Relaxed crystal structures

Na2(OH)2·3H2O (Cmm2), relaxed in r2SCAN+rVV10:
{"group": "Cmm2", "cell": {"a": 8.858, "b": 7.612, "c": 3.603}, "sites": [["Na", "4d", 0.1909, 0, 0], ["O", "2b", 0, 0.5, 0.2796], ["H", "4e", 0, 0.3984, 0.4489], ["O", "4c", 0.25, 0.25, 0.3751], ["H", "8f", 0.1575, 0.2413, 0.5361], ["O", "4e", 0, 0.2082, 0.7494], ["H", "4e", 0, 0.2929, 0.9487]]}

Na2(OH)2·3H2O (Cm), relaxed in r2SCAN+rVV10:
{"group": "Cm", "cell": {"a": 8.952, "b": 8.391, "c": 3.33, "beta": 85.71}, "sites": [["Na", "2a", 0.2, 0, 0], ["Na", "2a", 0.8358, 0, -0.4572], ["O", "2a", 0.388, 0, 0.4599], ["H", "4b", 0.4517, 0.0945, 0.4122], ["O", "4b", 0.2741, 0.3083, 0.0207], ["H", "4b", 0.181, 0.2721, 0.1902], ["H", "4b", 0.3627, 0.281, 0.1654], ["O", "4b", 1.0339, 0.1997, 0.3788], ["H", "4b", 1.0371, 0.2228, 0.6618]]}

NaOH·2H2O (Cm), relaxed in r2SCAN+rVV10:
{"group": "Cm", "cell": {"a": 6.318, "b": 6.431, "c": 4.367, "beta": 110.13}, "sites": [["Na", "2a", 0, 0, 0], ["O", "4b", 0.298, 0.2479, 0.2077], ["O", "2a", 0.6317, 0, 0.5509], ["H", "2a", 0.6128, 0, 0.7605], ["H", "4b", 0.4235, 0.1579, 0.3455], ["H", "4b", 0.2456, 0.3273, 0.3621]]}

NaOH·H2O (Pmm2), relaxed in r2SCAN+rVV10:
{"group": "Pmm2", "cell": {"a": 3.362, "b": 3.708, "c": 4.134}, "sites": [["Na", "1a", 0, 0, 0], ["O", "1c", 0.5, 0, 0.4338], ["H", "2h", 0.5, 0.2056, 0.5908], ["O", "1d", 0.5, 0.5, 0.8738], ["H", "1d", 0.5, 0.5, 0.1061]]}

NaOH·4H2O (Amm2), relaxed in r2SCAN+rVV10:
{"group": "Amm2", "cell": {"a": 4.526, "b": 4.848, "c": 11.97}, "sites": [["Na", "2a", 0, 0, 0], ["O", "2b", 0.5, 0, 0.0258], ["H", "4e", 0.5, 0.168, 0.0738], ["O", "2a", 0, 0, 0.5114], ["H", "4c", 0.1785, 0, 0.563], ["O", "2b", 0.5, 0, 0.6173], ["H", "2b", 0.5, 0, 0.6977], ["O", "2a", 0, 0, 0.194], ["H", "4c", 0.1721, 0, 0.2416], ["O", "2b", 0.5, 0, 0.3543], ["H", "4c", 0.3323, 0, 0.4048]]}
